Relaxed structures from a DFT study of these cases:
- Fe on Ga's site with added H near the interface of amorphous Al2O3 on amorphous InGaZnO4
- Fe on Ga's site near the interface of amorphous Al2O3 on amorphous InGaZnO4

They can include metastable forms and reference structures, such as a clean host or a free molecule. Learned potentials proposed many of the starting structures, and made any amorphous part.

A periodic cell (Al52FeGa19In20O158Zn20, charge +1, net moment 4 μB), relaxed in HSE06:
270
Lattice="11 0 0 0 11 0 0 0 25.6374" pbc="T T T"
O 7.572 9.47 0.221
O 0.253 9.909 0.228
Ga 8.305 3.755 0.302
In 2.588 3.961 0.491
O 5.694 7.202 0.639
Zn 6.907 0.232 0.66
Zn 3.529 0.559 0.661
In 9.4 9.076 1.046
Ga 5.688 5.318 1.066
O 8.984 5.33 1.073
In 10.956 6.135 1.138
In 3.576 7.527 1.062
O 1.389 7.715 1.114
O 5.839 3.23 1.175
O 3.836 5.405 1.296
O 3.057 2.217 1.645
O 9.083 2.689 1.617
Zn 10.996 2.892 1.615
O 3.333 9.832 1.597
O 0.386 0.958 1.722
Zn 1.454 9.65 1.813
O 0.925 4.484 2.186
O 5.824 0.301 2.346
O 9.655 7.538 2.518
O 8.797 10.565 2.491
Ga 5.812 2.125 2.576
O 6.381 5.58 2.858
Zn 8.446 5.804 2.92
Ga 10.362 0.3 3.079
O 4.292 7.716 3.073
Ga 2.848 2.038 3.444
Zn 8.858 2.87 3.521
O 0.409 9.733 3.487
In 4.269 9.898 3.471
O 1.064 6.719 3.722
O 7.159 2.084 3.838
O 4.603 2.689 3.893
Ga 10.746 7.984 3.944
Zn 4.992 4.696 3.976
Ga 1.357 4.879 3.974
In 7.368 10.926 4.13
O 2.928 0.38 4.178
O 9.312 4.565 4.261
Zn 2.879 7.131 4.256
In 6.016 7.343 4.276
O 1.637 3.021 4.366
O 6.018 9.399 4.429
O 10.116 1.461 4.487
O 3.217 5.198 4.601
O 7.89 6.921 5.009
Zn 1.604 10.195 5.019
O 2.962 8.842 5.125
Ga 5.716 2.439 5.506
O 6.166 4.246 5.542
O 8.72 10.098 5.524
Zn 0.151 2.972 5.682
O 10.618 8.146 5.739
O 0.871 4.934 5.912
In 8.255 5.028 5.947
O 6.556 0.901 5.95
O 5.071 6.855 6.132
In 2.801 4.104 6.43
In 9.769 0.563 6.481
O 4.159 2.413 6.629
In 8.64 8.247 6.554
Zn 0.276 6.576 6.708
O 0.835 10.778 6.72
In 3.873 8.314 6.914
O 9.751 2.624 7.047
Zn 2.768 0.976 7.071
O 1.524 2.577 7.205
O 4.178 10.413 7.283
Zn 5.672 5.414 7.366
O 9.391 6.337 7.365
O 1.725 7.729 7.609
In 6.389 10.825 7.669
O 7.445 4.449 7.783
O 7.08 8.83 7.843
Ga 0.834 9.35 7.902
O 8.438 0.452 8.149
O 4.012 4.558 8.122
In 8.087 2.577 8.52
Ga 4.414 2.707 8.596
O 6.084 1.894 8.689
O 10.157 9.121 8.66
In 0.228 3.048 8.799
Zn 8.583 5.524 9.003
O 4.196 8.329 9.007
O 3.337 1.162 9.094
Ga 3.897 10.231 9.161
O 5.926 6.111 9.312
O 1.989 9.786 9.361
O 10.961 1.129 9.547
Zn 2.226 7.653 9.579
In 6.284 8.129 9.649
O 9.431 3.808 9.655
O 5.688 10.363 9.825
O 1.637 3.924 10.028
In 9.378 10.941 9.976
Zn 1.669 0.556 10.097
Ga 4.524 5.284 10.137
Ga 10.028 7.97 10.139
O 8.396 7.078 10.225
O 4.46 3.435 10.415
O 0.481 6.944 10.409
Zn 6.142 1.223 10.569
O 8.088 1.494 10.598
O 3.15 6.43 10.726
Ga 2.809 3.041 11.225
O 9.777 9.411 11.329
In 1.105 5.32 11.614
O 2.171 1.404 11.71
In 9.178 2.804 11.767
O 3.45 9.189 11.889
Zn 8.075 6.339 12.022
Fe 4.237 7.433 11.992
O 5.911 8.38 11.971
O 5.172 5.958 12.057
O 5.24 1.165 12.24
O 10.923 3.648 12.287
O 8.115 4.537 12.399
Zn 5.053 10.271 12.401
O 2.719 4.256 12.569
O 10.126 1.023 12.808
Ga 0.948 1.238 13.064
Ga 9.857 9.057 13.147
O 8.382 7.822 13.247
Ga 2.29 9.072 13.354
Zn 4.245 4.837 13.493
O 3.285 7.262 13.506
O 0.56 8.277 13.451
O 0.429 5.638 13.627
Ga 5.922 2.033 13.671
O 7.776 2.186 13.723
Ga 6.714 8.38 13.79
O 1.603 10.732 13.904
O 5.855 3.844 13.981
Al 0.055 3.978 14.084
Al 7.74 4.054 14.057
O 6.266 10.136 14.062
O 0.992 2.494 14.346
Al 0.601 6.968 14.68
O 9.53 9.961 14.68
In 9.304 1.09 14.81
O 9.421 3.744 14.854
O 7.493 5.584 15.022
O 3.142 9.181 15.082
O 5.744 7.572 15.22
O 5.317 1.433 15.35
O 4.139 5.675 15.381
Al 3.662 7.47 15.363
O 1.981 6.74 15.7
O 10.206 7.237 15.693
Al 2.001 10.418 15.663
Al 6.185 10.911 15.655
O 3.087 3.394 15.83
Al 5.852 5.665 15.815
O 0.674 4.261 16.049
Al 1.417 2.509 16.086
Al 2.45 5.03 16.103
Al 8.627 6.496 16.1
O 7.808 0.333 16.208
Al 9.853 8.977 16.154
O 2.27 0.992 16.307
Al 4.607 2.741 16.409
O 8.175 8.257 16.355
O 0.528 9.638 16.362
O 10.547 1.865 16.487
Al 9.819 3.555 16.678
O 5.778 4.074 16.75
O 5.532 9.73 16.779
Al 6.513 8.205 16.934
O 8.929 5.118 17.197
O 8.088 2.788 17.266
O 6.679 6.374 17.347
O 3.955 7.649 17.298
Al 7.29 4.297 17.634
O 2.758 10.152 17.671
Al 7.893 1.132 17.781
O 4.313 1.928 17.927
O 2.508 5.208 17.864
Al 4.212 9.294 17.86
Al 2.65 1.052 18.142
O 1.552 2.579 18.051
Al 1.019 9.577 18.071
Al 2.736 6.864 18.357
O 10.334 3.507 18.499
O 10.178 9.085 18.48
O 6.483 0.511 18.648
Al 10.893 1.775 18.618
O 1.38 7.944 18.569
O 9.332 0.789 18.736
Al 1.152 4.293 18.659
O 6.715 8.473 18.711
O 0.886 0.195 18.813
O 0.12 5.741 18.89
Al 7.201 6.766 19.149
Al 9.46 5.044 19.208
O 7.462 4.742 19.333
O 8.943 6.833 19.299
Al 10.697 7.429 19.258
Al 5.124 1.499 19.474
O 4.548 9.336 19.637
Al 9.484 10.278 19.629
Al 6.378 9.951 19.8
O 3.35 0.875 19.875
O 3.466 6.726 19.957
O 0.457 1.908 20.425
O 1.876 4.237 20.353
O 5.95 6.379 20.355
O 5.987 2.798 20.454
O 8.001 10.145 20.49
Al 0.973 0.193 20.703
Al 6.148 4.617 20.801
Al 4.848 7.755 20.751
O 2.067 9.756 20.841
O 5.574 0.346 20.881
O 9.761 4.714 20.937
Al 3.755 10.463 20.946
O 0.101 7.48 20.985
Al 2.946 5.467 21.072
O 10.451 10.348 21.054
O 6.202 8.781 21.449
Al 1.288 2.989 21.476
O 4.373 4.564 21.648
Al 6.599 1.661 21.818
Al 0.048 5.785 21.799
Al 1.656 8.173 21.765
O 3.61 8.247 22.002
O 1.813 6.284 22.147
Al 7.592 9.618 22.128
O 8.259 2.348 22.248
O 7.184 4.853 22.308
Al 8.872 4.202 22.392
O 0.986 0.47 22.514
O 2.679 2.452 22.504
O 0.421 3.971 22.626
O 3.859 10.936 22.751
Al 4.137 3.353 22.919
Al 10.601 10.238 22.853
O 6.992 0.106 22.997
O 9.058 9.077 22.978
O 5.601 2.38 23.128
O 9.783 5.943 23.078
Al 2.453 0.845 23.296
O 0.76 8.858 23.264
O 5.036 6.465 23.596
Al 4.147 7.928 23.63
Al 6.578 5.765 23.711
Al 5.348 10.85 23.723
Al 9.281 7.465 23.754
Al 8.697 1.727 23.864
O 9.988 0.53 24.165
O 9.309 3.546 24.2
O 7.584 7.169 24.186
O 5.365 9.143 24.235
Al 0.098 3.922 24.321
O 4.061 3.475 24.683
O 2.83 8.064 24.762
O 2.127 0.525 24.953
Al 5.714 2.647 25.024
Al 1.038 8.4 25.002
O 6.691 4.62 25.106
O 5.191 0.813 25.224
O 7.501 1.962 25.177
O 1.003 5.12 25.214
O 10.268 7.662 25.218
Al 6.554 8.226 25.18
O 0.563 2.562 25.33
Al 0.42 0.739 25.486

A periodic cell (Al52FeGa19In20O158Zn20, net moment 5 μB), relaxed in HSE06:
270
Lattice="11 0 0 0 11 0 0 0 25.6374" pbc="T T T"
O 7.579 9.467 0.219
O 0.265 9.909 0.23
Ga 8.304 3.755 0.303
In 2.586 3.953 0.486
Zn 6.911 0.23 0.65
O 5.7 7.198 0.642
Zn 3.546 0.548 0.667
In 9.407 9.073 1.049
Ga 5.688 5.313 1.068
O 8.981 5.329 1.078
In 10.954 6.134 1.147
In 3.577 7.52 1.062
O 1.389 7.71 1.112
O 5.842 3.225 1.171
O 3.836 5.4 1.281
O 3.059 2.212 1.633
O 9.082 2.685 1.613
Zn 10.991 2.886 1.617
O 3.341 9.809 1.579
O 0.39 0.956 1.725
Zn 1.463 9.642 1.822
O 0.919 4.474 2.184
O 5.812 0.287 2.317
O 9.659 7.531 2.519
O 8.811 10.559 2.486
Ga 5.817 2.106 2.566
O 6.378 5.567 2.858
Zn 8.441 5.797 2.933
Ga 10.375 0.287 3.087
O 4.29 7.7 3.072
Ga 2.849 2.018 3.431
Zn 8.855 2.854 3.521
O 0.415 9.718 3.49
In 4.274 9.876 3.46
O 1.073 6.714 3.71
O 7.167 2.046 3.818
O 4.605 2.66 3.879
Ga 10.751 7.97 3.95
Zn 5 4.669 3.981
Ga 1.357 4.869 3.966
O 2.906 0.342 4.119
In 7.386 10.904 4.133
O 9.296 4.548 4.264
Zn 2.89 7.113 4.278
In 6.011 7.328 4.288
O 1.646 3.002 4.363
O 6.032 9.383 4.396
O 10.117 1.45 4.486
O 3.215 5.174 4.566
O 7.886 6.903 5.016
Zn 1.618 10.172 5.034
O 2.98 8.827 5.137
Ga 5.697 2.396 5.508
O 6.166 4.199 5.532
O 8.746 10.07 5.51
Zn 0.129 2.953 5.672
O 10.62 8.109 5.742
O 6.559 0.863 5.938
O 0.856 4.906 5.883
In 8.24 5.008 5.956
O 5.047 6.839 6.123
In 2.786 4.027 6.372
In 9.772 0.535 6.495
O 4.131 2.312 6.586
In 8.649 8.23 6.578
Zn 0.274 6.538 6.715
O 0.825 10.734 6.725
O 9.732 2.594 7.038
In 3.869 8.292 6.951
Zn 2.734 0.931 7.125
O 1.489 2.53 7.186
O 4.148 10.382 7.314
Zn 5.629 5.392 7.378
O 9.39 6.306 7.369
O 1.729 7.695 7.609
In 6.365 10.818 7.677
O 7.433 4.432 7.787
O 7.051 8.813 7.815
Ga 0.817 9.309 7.924
O 3.985 4.489 8.001
O 8.435 0.42 8.154
In 8.088 2.557 8.511
Ga 4.41 2.713 8.557
O 10.128 9.057 8.647
O 6.082 1.889 8.651
In 0.244 3.01 8.814
Zn 8.561 5.509 9.013
O 3.331 1.164 9.121
O 4.188 8.321 9.062
Ga 3.882 10.219 9.209
O 5.903 6.118 9.26
O 1.968 9.765 9.357
O 10.967 1.085 9.549
O 9.442 3.79 9.635
Zn 2.234 7.574 9.571
In 6.3 8.139 9.658
O 5.699 10.387 9.79
O 1.666 3.876 10.019
In 9.362 10.927 9.991
Ga 9.979 7.908 10.148
Zn 1.665 0.506 10.157
O 8.322 7.056 10.223
Ga 4.691 5.292 10.349
O 4.519 3.431 10.369
O 0.472 6.919 10.393
Zn 6.136 1.246 10.556
O 8.09 1.506 10.593
O 3.17 6.371 10.747
Ga 2.875 3.017 11.194
O 9.742 9.374 11.311
In 1.201 5.317 11.596
O 2.177 1.418 11.727
In 9.192 2.849 11.74
Fe 4.196 7.538 11.948
O 3.377 9.423 11.869
O 5.453 5.942 11.999
Zn 7.543 6.275 11.972
O 5.926 8.509 11.955
O 5.264 1.229 12.246
O 10.942 3.703 12.262
O 8.12 4.524 12.402
Zn 5.019 10.339 12.427
O 2.851 4.253 12.522
O 10.132 1.102 12.802
Ga 0.952 1.291 13.08
Ga 9.796 8.938 13.11
O 8.307 7.751 13.223
Ga 2.283 9.158 13.345
Zn 4.366 4.916 13.422
O 0.557 8.293 13.426
O 3.285 7.37 13.514
O 0.617 5.623 13.645
Ga 5.943 2.052 13.702
O 7.794 2.196 13.796
Ga 6.693 8.441 13.761
O 5.881 3.855 14.023
Al 0.062 4.014 14.044
O 1.527 10.775 13.952
Al 7.763 4.069 14.066
O 6.258 10.191 14.087
O 1.023 2.566 14.348
O 9.491 9.941 14.598
Al 0.663 6.993 14.65
In 9.31 1.071 14.798
O 9.455 3.844 14.848
O 7.476 5.588 15.046
O 3.112 9.239 15.11
O 5.753 7.617 15.227
O 4.137 5.712 15.348
Al 3.655 7.519 15.343
O 5.326 1.46 15.384
O 10.212 7.244 15.599
O 1.986 6.786 15.75
Al 1.956 10.448 15.687
Al 6.193 10.94 15.682
Al 5.838 5.695 15.828
O 3.085 3.419 15.858
Al 1.415 2.544 16.098
O 0.68 4.285 16.141
Al 2.463 5.064 16.101
Al 8.652 6.497 16.055
Al 9.839 8.977 16.052
O 7.832 0.323 16.23
O 2.249 1.018 16.327
Al 4.606 2.77 16.426
O 8.204 8.249 16.377
O 0.467 9.671 16.39
O 10.536 1.889 16.455
Al 9.84 3.592 16.667
O 5.757 4.109 16.781
O 5.539 9.758 16.802
Al 6.522 8.223 16.934
O 8.086 2.82 17.244
O 8.937 5.156 17.203
O 3.964 7.678 17.298
O 6.658 6.397 17.368
Al 7.294 4.333 17.623
O 2.729 10.169 17.691
Al 7.909 1.166 17.78
O 4.302 1.942 17.939
O 2.534 5.231 17.871
Al 4.196 9.323 17.851
O 1.541 2.59 18.078
Al 0.983 9.591 18.102
Al 2.638 1.069 18.156
Al 2.74 6.893 18.344
O 10.323 3.524 18.505
Al 1.15 4.324 18.623
O 1.38 7.958 18.579
O 10.198 9.104 18.587
O 6.495 0.547 18.652
Al 10.894 1.805 18.657
O 6.736 8.501 18.717
O 0.876 0.217 18.842
O 9.334 0.825 18.758
O 0.117 5.762 18.895
Al 7.206 6.79 19.148
Al 9.46 5.059 19.216
O 7.467 4.751 19.333
O 8.942 6.842 19.338
Al 10.694 7.448 19.288
Al 5.125 1.518 19.476
O 4.552 9.359 19.633
Al 9.485 10.317 19.662
Al 6.384 9.976 19.792
O 3.345 0.892 19.89
O 3.472 6.753 19.951
O 1.874 4.263 20.341
O 5.958 6.398 20.357
O 0.453 1.926 20.457
O 5.989 2.813 20.458
O 7.995 10.182 20.506
Al 0.972 0.211 20.728
Al 4.853 7.775 20.741
Al 6.158 4.633 20.789
O 5.574 0.363 20.882
O 9.773 4.715 20.945
O 2.063 9.768 20.855
Al 3.755 10.476 20.947
O 0.107 7.483 21.013
Al 2.954 5.486 21.055
O 10.44 10.389 21.094
Al 1.305 3.018 21.471
O 6.203 8.796 21.453
O 4.377 4.58 21.638
Al 6.601 1.672 21.815
Al 0.062 5.787 21.809
Al 1.663 8.18 21.773
O 3.619 8.261 22.003
Al 7.594 9.628 22.131
O 8.263 2.353 22.248
O 1.832 6.293 22.151
O 7.189 4.861 22.306
Al 8.874 4.208 22.391
O 0.998 0.475 22.54
O 2.691 2.464 22.499
O 0.446 3.99 22.635
O 3.865 10.945 22.753
Al 4.146 3.371 22.911
Al 10.607 10.248 22.875
O 6.995 0.114 23.004
O 9.057 9.082 22.987
O 5.61 2.399 23.125
O 9.79 5.944 23.086
Al 2.466 0.862 23.305
O 0.763 8.863 23.274
O 5.039 6.464 23.602
Al 4.15 7.927 23.629
Al 6.582 5.765 23.711
Al 5.352 10.847 23.721
Al 9.284 7.468 23.755
Al 8.699 1.729 23.864
O 9.989 0.534 24.18
O 9.314 3.547 24.198
O 7.587 7.167 24.187
O 5.368 9.142 24.238
Al 0.101 3.928 24.324
O 4.063 3.481 24.677
O 2.833 8.057 24.76
O 2.14 0.535 24.962
Al 5.716 2.651 25.018
Al 1.044 8.398 25.007
O 6.693 4.618 25.103
O 5.194 0.817 25.213
O 7.503 1.964 25.174
O 1.001 5.125 25.22
O 10.268 7.664 25.222
Al 6.557 8.222 25.183
O 0.57 2.566 25.33
Al 0.433 0.741 25.492

A periodic cell (Al52FeGa19In20O158Zn20, charge +3, net moment 2 μB), relaxed in HSE06:
270
Lattice="11 0 0 0 11 0 0 0 25.6374" pbc="T T T"
Ga 8.271 3.736 0.081
O 7.58 9.448 0.202
O 0.255 9.891 0.215
In 2.631 3.984 0.487
O 5.715 7.215 0.64
Zn 6.773 0.09 0.726
Zn 3.483 0.569 0.662
In 9.409 9.067 1.033
Ga 5.703 5.331 1.072
In 3.608 7.554 1.055
O 1.421 7.717 1.109
O 5.802 3.22 1.157
O 9.021 5.197 1.167
In 0.031 6.131 1.186
O 3.856 5.425 1.3
Zn 0.107 2.884 1.57
O 9.139 3.041 1.611
O 3.332 9.845 1.606
O 0.247 0.96 1.671
O 2.991 2.222 1.654
Zn 1.456 9.642 1.796
O 0.953 4.475 2.213
O 5.764 0.299 2.384
O 9.667 7.497 2.496
O 8.775 10.548 2.476
Ga 5.838 2.134 2.571
O 6.393 5.577 2.858
Zn 8.436 5.835 3.028
Ga 10.34 0.266 3.092
O 4.306 7.729 3.072
Ga 2.863 2.048 3.465
O 0.407 9.723 3.469
In 4.256 9.906 3.493
Zn 8.912 2.886 3.576
O 7.244 2.048 3.738
O 1.072 6.707 3.685
O 4.63 2.687 3.896
Ga 10.76 7.968 3.927
Zn 5 4.706 3.976
Ga 1.371 4.875 4
In 7.364 10.925 4.129
O 2.915 0.388 4.195
Zn 2.884 7.127 4.23
O 9.356 4.573 4.306
In 6.01 7.356 4.29
O 1.665 3.027 4.414
O 10.137 1.469 4.471
O 6.011 9.409 4.46
O 3.231 5.202 4.617
O 7.901 6.893 4.971
Zn 1.587 10.195 5.02
O 2.939 8.834 5.114
Ga 5.675 2.455 5.54
O 6.18 4.24 5.539
O 8.75 10.115 5.494
Zn 0.163 2.986 5.711
O 10.625 8.13 5.717
O 6.571 0.943 5.924
O 0.88 4.954 5.931
In 8.282 5.01 5.985
O 5.068 6.854 6.136
In 9.767 0.582 6.483
In 2.792 4.113 6.454
In 8.654 8.249 6.501
O 4.146 2.42 6.662
Zn 0.273 6.586 6.738
O 0.836 10.785 6.727
In 3.84 8.305 6.901
O 9.739 2.643 7.044
Zn 2.744 0.972 7.086
O 1.522 2.591 7.242
Zn 5.675 5.396 7.335
O 4.183 10.405 7.277
O 9.375 6.347 7.377
O 1.709 7.739 7.633
In 6.386 10.834 7.626
O 7.069 8.835 7.73
O 7.434 4.436 7.801
Ga 0.829 9.366 7.922
O 8.431 0.454 8.14
O 4.017 4.56 8.15
In 8.072 2.568 8.546
Ga 4.411 2.678 8.63
O 6.072 1.852 8.714
O 10.15 9.132 8.671
In 0.209 3.062 8.82
Zn 8.565 5.525 9.023
O 4.177 8.303 8.991
O 3.348 1.13 9.103
Ga 3.909 10.211 9.155
O 5.923 6.105 9.289
O 1.993 9.787 9.38
O 10.969 1.129 9.535
In 6.29 8.112 9.502
Zn 2.203 7.696 9.625
O 9.415 3.815 9.675
O 5.724 10.274 9.808
O 1.615 3.973 10.038
In 9.386 10.945 9.97
Zn 1.677 0.569 10.104
Ga 4.488 5.271 10.055
Ga 10.007 7.983 10.15
O 8.355 7.11 10.224
O 4.428 3.44 10.428
O 0.465 6.953 10.417
Zn 6.158 1.122 10.586
O 8.084 1.484 10.598
O 3.182 6.474 10.772
Ga 2.776 3.085 11.244
O 9.768 9.423 11.337
In 1.001 5.308 11.625
O 2.157 1.441 11.711
In 9.138 2.792 11.804
O 3.414 9.132 11.899
O 5.198 5.939 11.998
Zn 8.058 6.369 12.044
Fe 4.255 7.361 12.002
O 5.775 8.328 12.232
O 5.244 1.107 12.254
O 10.908 3.606 12.312
O 8.121 4.566 12.415
Zn 4.989 10.239 12.544
O 2.685 4.32 12.577
O 10.108 0.996 12.819
Ga 0.918 1.283 13.053
Ga 9.835 9.11 13.162
O 8.372 7.86 13.256
Ga 2.217 9.15 13.307
O 3.353 7.16 13.421
O 0.55 8.298 13.426
Zn 4.241 4.774 13.514
O 0.311 5.665 13.607
Ga 5.938 2.007 13.665
O 7.788 2.195 13.712
Ga 6.748 8.404 13.923
O 1.607 10.786 13.9
O 5.852 3.825 13.959
Al 0.029 3.994 14.115
Al 7.727 4.072 14.066
O 6.294 10.165 14.127
O 0.977 2.512 14.354
Al 0.563 6.99 14.655
O 9.539 9.969 14.724
In 9.31 1.093 14.833
O 9.396 3.752 14.881
O 7.476 5.614 15.026
O 3.149 9.165 14.986
O 5.723 7.599 15.294
O 5.331 1.451 15.359
O 4.16 5.698 15.374
Al 3.714 7.503 15.413
O 2.022 6.751 15.555
Al 2.037 10.433 15.649
O 10.224 7.253 15.734
Al 6.199 10.943 15.709
O 3.1 3.417 15.803
Al 5.858 5.694 15.858
O 0.685 4.293 16.02
Al 1.425 2.527 16.082
Al 2.455 5.05 16.068
Al 8.639 6.504 16.1
O 7.823 0.357 16.244
Al 9.871 8.994 16.22
O 2.288 1.012 16.292
O 8.165 8.262 16.334
O 0.574 9.637 16.334
Al 4.615 2.763 16.402
O 10.553 1.883 16.501
Al 9.798 3.559 16.698
O 5.786 4.093 16.754
O 5.542 9.747 16.815
Al 6.53 8.224 16.977
O 8.923 5.133 17.207
O 8.086 2.808 17.301
O 3.932 7.678 17.307
O 6.672 6.391 17.387
O 2.781 10.166 17.636
Al 7.287 4.318 17.657
Al 7.902 1.155 17.813
O 2.498 5.25 17.826
O 4.319 1.948 17.917
Al 4.225 9.315 17.891
O 1.568 2.598 18.038
Al 1.047 9.596 18.042
Al 2.665 1.068 18.127
Al 2.739 6.879 18.383
O 10.163 9.1 18.395
O 10.349 3.522 18.498
Al 10.907 1.788 18.609
Al 1.165 4.309 18.645
O 1.383 7.965 18.555
O 6.486 0.526 18.67
O 9.346 0.802 18.747
O 6.74 8.494 18.742
O 0.906 0.204 18.796
O 0.132 5.75 18.886
Al 9.475 5.052 19.221
Al 7.221 6.779 19.173
Al 10.71 7.438 19.237
O 8.962 6.848 19.307
O 7.467 4.769 19.353
Al 5.117 1.509 19.465
Al 9.491 10.274 19.602
O 4.569 9.356 19.658
Al 6.395 9.976 19.823
O 3.388 0.861 19.861
O 3.489 6.735 19.964
O 1.905 4.248 20.332
O 0.477 1.91 20.417
O 5.963 2.84 20.42
O 5.971 6.412 20.385
O 8.024 10.154 20.498
Al 0.972 0.194 20.693
Al 6.152 4.649 20.799
Al 4.865 7.775 20.768
O 2.069 9.763 20.827
O 5.621 0.38 20.926
O 9.773 4.692 20.94
O 0.13 7.489 20.955
O 10.469 10.314 21.02
Al 3.747 10.453 20.961
Al 2.963 5.473 21.078
Al 1.299 3.007 21.458
O 6.209 8.818 21.477
Al 6.582 1.743 21.746
O 4.386 4.572 21.67
Al 1.665 8.172 21.75
Al 0.067 5.794 21.784
O 3.621 8.289 21.993
O 1.836 6.304 22.14
Al 7.631 9.6 22.124
O 8.236 2.32 22.246
O 7.184 4.833 22.306
Al 8.879 4.176 22.396
O 0.975 0.446 22.51
O 2.681 2.434 22.482
O 0.474 4.005 22.618
Al 10.616 10.198 22.822
O 3.86 10.943 22.754
Al 4.134 3.329 22.904
O 9.821 5.994 23.034
O 9.083 9.055 22.962
O 7.114 0.111 23.086
O 5.583 2.312 23.123
Al 2.437 0.84 23.291
O 0.766 8.831 23.26
O 5.068 6.526 23.587
Al 4.157 7.976 23.621
Al 6.588 5.78 23.684
Al 5.365 10.89 23.699
Al 8.453 1.363 23.752
Al 9.314 7.463 23.753
O 9.933 0.443 24.125
O 9.31 3.707 24.157
O 7.615 7.156 24.187
O 5.39 9.181 24.219
Al 0.092 3.931 24.3
O 4.067 3.457 24.668
O 2.851 8.09 24.762
O 2.098 0.53 24.949
Al 5.688 2.614 25.037
Al 1.053 8.388 24.995
O 6.679 4.654 25.101
Al 6.558 8.211 25.143
O 5.192 0.796 25.241
O 7.511 1.978 25.16
O 1.018 5.09 25.245
O 10.275 7.622 25.248
O 0.488 2.531 25.277
Al 0.362 0.72 25.433
